Relaxed surfaces of MoAlSi (P3212)

Miller indices refer to the conventional cell with roughly a = 4.7 Å, c = 6.5 Å. A slab's termination, or an adsorbate's site, needn't be the most stable one. Unless it was free, the lattice is the bulk crystal's, which may come from another functional.

A (11-21) slab (12 Al, 12 Mo and 12 Si atoms), relaxed in RPBE:
36
Lattice="8.1868 0 0 -4.0014 7.1423 0 0 0 22.079" pbc="T T F"
Al 4.156 4.572 7.248
Al 5.45 1.935 7.532
Si 2.703 2.264 7.568
Mo -2.577 7.024 7.624
Al 0.123 2.24 7.738
Si -0.029 6.482 7.72
Mo -1.482 4.333 7.824
Si 3.03 6.87 7.901
Mo 1.617 4.569 8.041
Mo 4.202 3.081 9.638
Al 2.855 0.722 9.672
Si -2.625 5.418 9.722
Mo 5.382 0.214 9.854
Si -1.433 2.603 9.872
Al -0.079 4.944 9.99
Mo 0.272 0.585 10.097
Si 1.61 2.999 10.159
Al 3.016 5.348 10.207
Si 4.216 1.472 11.92
Al 5.578 3.847 11.872
Mo -1.237 6.267 11.982
Al 6.738 0.949 12.089
Mo -0.057 3.402 12.224
Si 1.357 5.766 12.207
Al 1.622 1.445 12.406
Mo 3.021 3.774 12.441
Si 4.395 6.102 12.357
Mo 5.582 2.246 14.038
Si -1.288 4.603 14.178
Mo 2.889 6.569 14.255
Al 0.279 6.946 14.341
Si -0.131 1.745 14.359
Si 3.041 2.066 14.511
Al 1.411 4.302 14.547
Mo -2.414 6.929 14.455
Al 4.344 4.462 14.831

A (11-21) slab with H added as an adsorbate (12 Al, 1 H, 12 Mo and 12 Si atoms), relaxed in RPBE with the first 18 atoms held:
37
Lattice="8.1868 0 0 -4.0014 7.1423 0 0 0 22.079" pbc="T T F"
Al 4.156 4.572 5.998
Al 5.45 1.935 6.282
Si 2.703 2.264 6.318
Mo -2.577 7.024 6.374
Al 0.123 2.24 6.488
Si -0.029 6.482 6.47
Mo -1.482 4.333 6.574
Si 3.03 6.87 6.651
Mo 1.617 4.569 6.791
Al 2.855 0.722 8.422
Mo 4.202 3.081 8.388
Si -2.625 5.418 8.472
Mo 5.382 0.214 8.604
Si -1.433 2.603 8.622
Al -0.079 4.944 8.74
Mo 0.272 0.585 8.847
Si 1.61 2.999 8.909
Al 3.016 5.348 8.957
Al 5.575 3.859 10.609
Si 4.214 1.477 10.668
Mo -1.24 6.267 10.686
Al 6.737 0.956 10.842
Si 1.348 5.774 10.948
Mo -0.058 3.406 10.979
Si 4.402 6.11 11.126
Al 1.629 1.435 11.152
Mo 3.02 3.78 11.213
Mo 5.581 2.242 12.812
Si -1.319 4.642 12.893
Mo 2.848 6.602 13.03
Al 0.196 6.933 13.019
Si -0.089 1.781 13.089
Mo -2.449 6.956 13.242
Si 3.015 2.074 13.288
Al 1.387 4.322 13.302
Al 4.327 4.482 13.604
H 5.665 0.703 13.967

A (11-21) slab with H added as an adsorbate (12 Al, 1 H, 12 Mo and 12 Si atoms), relaxed in RPBE with the first 18 atoms held:
37
Lattice="8.1868 0 0 -4.0014 7.1423 0 0 0 22.079" pbc="T T F"
Al 4.156 4.572 5.998
Al 5.45 1.935 6.282
Si 2.703 2.264 6.318
Mo -2.577 7.024 6.374
Al 0.123 2.24 6.488
Si -0.029 6.482 6.47
Mo -1.482 4.333 6.574
Si 3.03 6.87 6.651
Mo 1.617 4.569 6.791
Al 2.855 0.722 8.422
Mo 4.202 3.081 8.388
Si -2.625 5.418 8.472
Mo 5.382 0.214 8.604
Si -1.433 2.603 8.622
Al -0.079 4.944 8.74
Mo 0.272 0.585 8.847
Si 1.61 2.999 8.909
Al 3.016 5.348 8.957
Al 5.562 3.851 10.605
Si 4.208 1.473 10.663
Mo -1.219 6.257 10.687
Al 6.737 0.94 10.838
Mo -0.059 3.389 10.958
Si 1.344 5.788 10.959
Al 1.621 1.411 11.173
Mo 2.996 3.782 11.202
Si 4.415 6.102 11.155
Mo 5.549 2.258 12.772
Si -1.335 4.61 12.845
Mo 2.855 6.579 13.025
Si -0.172 1.741 13.09
Al 0.231 6.986 13.148
Si 3.016 2.109 13.24
Al 1.349 4.342 13.277
Mo -2.407 7.002 13.332
Al 4.32 4.485 13.611
H -1.138 6.797 14.571

A (11-21) slab with H added as an adsorbate (12 Al, 1 H, 12 Mo and 12 Si atoms), relaxed in RPBE with the first 18 atoms held:
37
Lattice="8.1868 0 0 -4.0014 7.1423 0 0 0 22.079" pbc="T T F"
Al 4.156 4.572 5.998
Al 5.45 1.935 6.282
Si 2.703 2.264 6.318
Mo -2.577 7.024 6.374
Al 0.123 2.24 6.488
Si -0.029 6.482 6.47
Mo -1.482 4.333 6.574
Si 3.03 6.87 6.651
Mo 1.617 4.569 6.791
Al 2.855 0.722 8.422
Mo 4.202 3.081 8.388
Si -2.625 5.418 8.472
Mo 5.382 0.214 8.604
Si -1.433 2.603 8.622
Al -0.079 4.944 8.74
Mo 0.272 0.585 8.847
Si 1.61 2.999 8.909
Al 3.016 5.348 8.957
Al 5.572 3.853 10.619
Si 4.211 1.474 10.667
Mo -1.222 6.282 10.693
Al 6.744 0.942 10.825
Mo -0.069 3.406 10.993
Si 1.352 5.767 10.962
Al 1.586 1.425 11.108
Si 4.411 6.118 11.112
Mo 3.029 3.785 11.247
Mo 5.566 2.264 12.82
Si -1.26 4.697 12.877
Mo 2.872 6.595 13.014
Si -0.149 1.765 13.12
Al 0.261 6.96 13.116
Si 2.931 2.005 13.163
Mo -2.448 6.964 13.224
Al 1.409 4.333 13.312
Al 4.397 4.549 13.556
H 4.938 3.032 14.397

A (11-21) slab with N added as an adsorbate (12 Al, 12 Mo, 1 N and 12 Si atoms), relaxed in RPBE with the first 18 atoms held:
37
Lattice="8.1868 0 0 -4.0014 7.1423 0 0 0 22.079" pbc="T T F"
Al 4.156 4.572 5.998
Al 5.45 1.935 6.282
Si 2.703 2.264 6.318
Mo -2.577 7.024 6.374
Al 0.123 2.24 6.488
Si -0.029 6.482 6.47
Mo -1.482 4.333 6.574
Si 3.03 6.87 6.651
Mo 1.617 4.569 6.791
Al 2.855 0.722 8.422
Mo 4.202 3.081 8.388
Si -2.625 5.418 8.472
Mo 5.382 0.214 8.604
Si -1.433 2.603 8.622
Al -0.079 4.944 8.74
Mo 0.272 0.585 8.847
Si 1.61 2.999 8.909
Al 3.016 5.348 8.957
Al 5.576 3.859 10.609
Si 4.211 1.493 10.665
Mo -1.236 6.273 10.709
Al 6.731 0.925 10.845
Mo -0.061 3.383 10.945
Si 1.319 5.724 10.926
Si 4.412 6.12 11.118
Al 1.64 1.449 11.159
Mo 3.043 3.801 11.246
Mo 5.591 2.249 12.782
Si -1.282 4.605 12.882
Si -0.146 1.793 13.039
Mo 2.911 6.485 13.086
Al 0.285 6.958 13.051
Si 3.018 2.029 13.312
Al 1.326 4.221 13.27
Mo -2.432 6.935 13.289
Al 4.354 4.272 13.692
N 4.309 6.04 14.361

A (11-21) slab with N added as an adsorbate (12 Al, 12 Mo, 1 N and 12 Si atoms), relaxed in RPBE with the first 18 atoms held:
37
Lattice="8.1868 0 0 -4.0014 7.1423 0 0 0 22.079" pbc="T T F"
Al 4.156 4.572 5.998
Al 5.45 1.935 6.282
Si 2.703 2.264 6.318
Mo -2.577 7.024 6.374
Al 0.123 2.24 6.488
Si -0.029 6.482 6.47
Mo -1.482 4.333 6.574
Si 3.03 6.87 6.651
Mo 1.617 4.569 6.791
Al 2.855 0.722 8.422
Mo 4.202 3.081 8.388
Si -2.625 5.418 8.472
Mo 5.382 0.214 8.604
Si -1.433 2.603 8.622
Al -0.079 4.944 8.74
Mo 0.272 0.585 8.847
Si 1.61 2.999 8.909
Al 3.016 5.348 8.957
Al 5.585 3.837 10.614
Si 4.221 1.461 10.664
Al 6.746 0.946 10.829
Mo -1.241 6.265 10.79
Mo -0.044 3.366 10.981
Si 1.362 5.753 10.981
Al 1.653 1.453 11.117
Si 4.372 6.09 11.12
Mo 3.039 3.767 11.182
Mo 5.534 2.191 12.752
Si -1.404 4.528 12.95
Mo 2.865 6.62 13.021
Si -0.064 1.734 13.133
Mo -2.329 6.924 13.147
Al 0.291 6.964 13.147
Si 3.057 2.077 13.303
N 0.023 3.539 13.391
Al 1.689 4.374 13.495
Al 4.35 4.494 13.595

A (0001) slab (6 Al, 6 Mo and 6 Si atoms), relaxed in RPBE:
18
Lattice="4.7795 0 0 -2.3897 4.1392 0 0 0 25.6581" pbc="T T F"
Al 0.004 4.079 7.232
Si 2.41 2.725 7.292
Mo -0.039 1.292 7.355
Si 3.522 0.72 9.492
Al 1.176 2.062 9.488
Mo -1.254 3.472 9.538
Si 1.231 0.716 11.723
Al -1.183 2.063 11.734
Mo 1.247 3.472 11.713
Mo 0.006 1.323 13.945
Si 2.385 2.715 13.935
Al 0.011 4.132 13.925
Mo -1.244 3.489 16.12
Si 3.527 0.729 16.167
Al 1.192 2.09 16.17
Mo 1.252 3.527 18.304
Si 1.235 0.69 18.366
Al -1.141 2.096 18.426

A (0001) slab with H added as an adsorbate (18 Al, 1 H, 18 Mo and 18 Si atoms), relaxed in RPBE with the first 36 atoms held:
55
Lattice="0 8.2783 0 -7.1692 4.1392 0 0 0 25.6581" pbc="T T F"
Si -2.37 2.725 6.042
Al -4.775 4.079 5.982
Si -4.759 6.864 6.042
Al -7.165 8.219 5.982
Al -2.385 8.219 5.982
Si -7.149 11.003 6.042
Mo -0.039 1.292 6.105
Mo -2.428 5.431 6.105
Mo -4.818 9.57 6.105
Si -3.647 4.859 8.242
Al -5.993 6.201 8.238
Al -1.214 6.201 8.238
Si -6.037 8.998 8.242
Si -1.257 8.998 8.242
Al -3.603 10.34 8.238
Mo -1.254 3.472 8.288
Mo -3.643 7.611 8.288
Mo -6.033 11.75 8.288
Al -1.183 2.063 10.484
Mo -3.532 3.472 10.463
Si -5.939 4.855 10.473
Si -1.159 4.855 10.473
Al -3.573 6.202 10.484
Mo -5.922 7.612 10.463
Mo -1.143 7.612 10.463
Si -3.549 8.995 10.473
Al -5.963 10.341 10.484
Si -2.395 2.715 12.685
Al -4.768 4.132 12.675
Mo -7.163 5.462 12.695
Mo -2.384 5.462 12.695
Si -4.784 6.854 12.685
Si -0.005 6.854 12.685
Al -7.158 8.272 12.675
Al -2.378 8.272 12.675
Mo -4.773 9.601 12.695
Si -1.258 0.746 14.915
Al -3.599 2.088 14.942
Mo -6.032 3.491 14.874
Mo -1.241 3.489 14.892
Si -3.631 4.866 14.921
Al -5.977 6.228 14.911
Al -1.206 6.245 14.89
Mo -3.637 7.622 14.866
Si -6.038 9.017 14.918
Mo -5.892 7.656 17.036
Mo -1.109 7.667 17.028
Mo -3.501 3.519 17.088
Si -5.901 4.839 17.12
Si -1.05 4.91 17.074
Si -3.501 8.887 17.131
Al -1.144 2.118 17.234
Al -3.497 6.223 17.18
Al -5.844 10.384 17.198
H -2.313 3.046 18.399

A (0001) slab with N added as an adsorbate (18 Al, 18 Mo, 1 N and 18 Si atoms), relaxed in RPBE with the first 36 atoms held:
55
Lattice="0 8.2783 0 -7.1692 4.1392 0 0 0 25.6581" pbc="T T F"
Si -2.37 2.725 6.042
Al -4.775 4.079 5.982
Si -4.759 6.864 6.042
Al -7.165 8.219 5.982
Al -2.385 8.219 5.982
Si -7.149 11.003 6.042
Mo -0.039 1.292 6.105
Mo -2.428 5.431 6.105
Mo -4.818 9.57 6.105
Si -3.647 4.859 8.242
Al -5.993 6.201 8.238
Al -1.214 6.201 8.238
Si -6.037 8.998 8.242
Si -1.257 8.998 8.242
Al -3.603 10.34 8.238
Mo -1.254 3.472 8.288
Mo -3.643 7.611 8.288
Mo -6.033 11.75 8.288
Al -1.183 2.063 10.484
Mo -3.532 3.472 10.463
Si -5.939 4.855 10.473
Si -1.159 4.855 10.473
Al -3.573 6.202 10.484
Mo -5.922 7.612 10.463
Mo -1.143 7.612 10.463
Si -3.549 8.995 10.473
Al -5.963 10.341 10.484
Si -2.395 2.715 12.685
Al -4.768 4.132 12.675
Mo -7.163 5.462 12.695
Mo -2.384 5.462 12.695
Si -4.784 6.854 12.685
Si -0.005 6.854 12.685
Al -7.158 8.272 12.675
Al -2.378 8.272 12.675
Mo -4.773 9.601 12.695
Si -1.231 0.739 14.922
Al -3.588 2.075 14.907
Mo -5.997 3.478 14.89
Mo -1.241 3.489 14.884
Si -3.643 4.867 14.895
Al -5.981 6.216 14.908
Al -1.204 6.234 14.917
Mo -3.655 7.634 14.907
Si -6.048 9.04 14.894
Mo -3.502 3.525 17.01
Mo -5.845 7.745 17.031
Si -1.153 4.838 17.135
Si -5.944 4.888 17.15
Mo -1.123 7.663 17.059
Si -3.318 8.997 17.123
Al -1.045 2.13 17.229
Al -3.431 6.169 17.162
Al -6.024 10.449 17.227
N -4.836 9.205 18.047

A (0001) slab with N added as an adsorbate (18 Al, 18 Mo, 1 N and 18 Si atoms), relaxed in RPBE with the first 36 atoms held:
55
Lattice="0 8.2783 0 -7.1692 4.1392 0 0 0 25.6581" pbc="T T F"
Si -2.37 2.725 6.042
Al -4.775 4.079 5.982
Si -4.759 6.864 6.042
Al -7.165 8.219 5.982
Al -2.385 8.219 5.982
Si -7.149 11.003 6.042
Mo -0.039 1.292 6.105
Mo -2.428 5.431 6.105
Mo -4.818 9.57 6.105
Si -3.647 4.859 8.242
Al -5.993 6.201 8.238
Al -1.214 6.201 8.238
Si -6.037 8.998 8.242
Si -1.257 8.998 8.242
Al -3.603 10.34 8.238
Mo -1.254 3.472 8.288
Mo -3.643 7.611 8.288
Mo -6.033 11.75 8.288
Al -1.183 2.063 10.484
Mo -3.532 3.472 10.463
Si -5.939 4.855 10.473
Si -1.159 4.855 10.473
Al -3.573 6.202 10.484
Mo -5.922 7.612 10.463
Mo -1.143 7.612 10.463
Si -3.549 8.995 10.473
Al -5.963 10.341 10.484
Si -2.395 2.715 12.685
Al -4.768 4.132 12.675
Mo -7.163 5.462 12.695
Mo -2.384 5.462 12.695
Si -4.784 6.854 12.685
Si -0.005 6.854 12.685
Al -7.158 8.272 12.675
Al -2.378 8.272 12.675
Mo -4.773 9.601 12.695
Si -1.233 0.736 14.891
Al -3.584 2.073 14.915
Mo -6.019 3.477 14.871
Mo -1.254 3.479 14.897
Si -3.644 4.871 14.892
Al -5.964 6.222 14.917
Al -1.192 6.212 14.899
Mo -3.614 7.621 14.884
Si -6.031 9.011 14.935
Mo -3.53 3.54 17.01
Mo -1.146 7.719 17.035
Si -5.923 4.826 17.12
Si -1.123 4.896 17.139
Al -3.623 6.167 17.142
Mo -5.94 7.647 17.068
Si -3.77 8.99 17.141
Al -1.047 2.161 17.235
Al -5.979 10.417 17.234
N -2.225 9.15 18.011
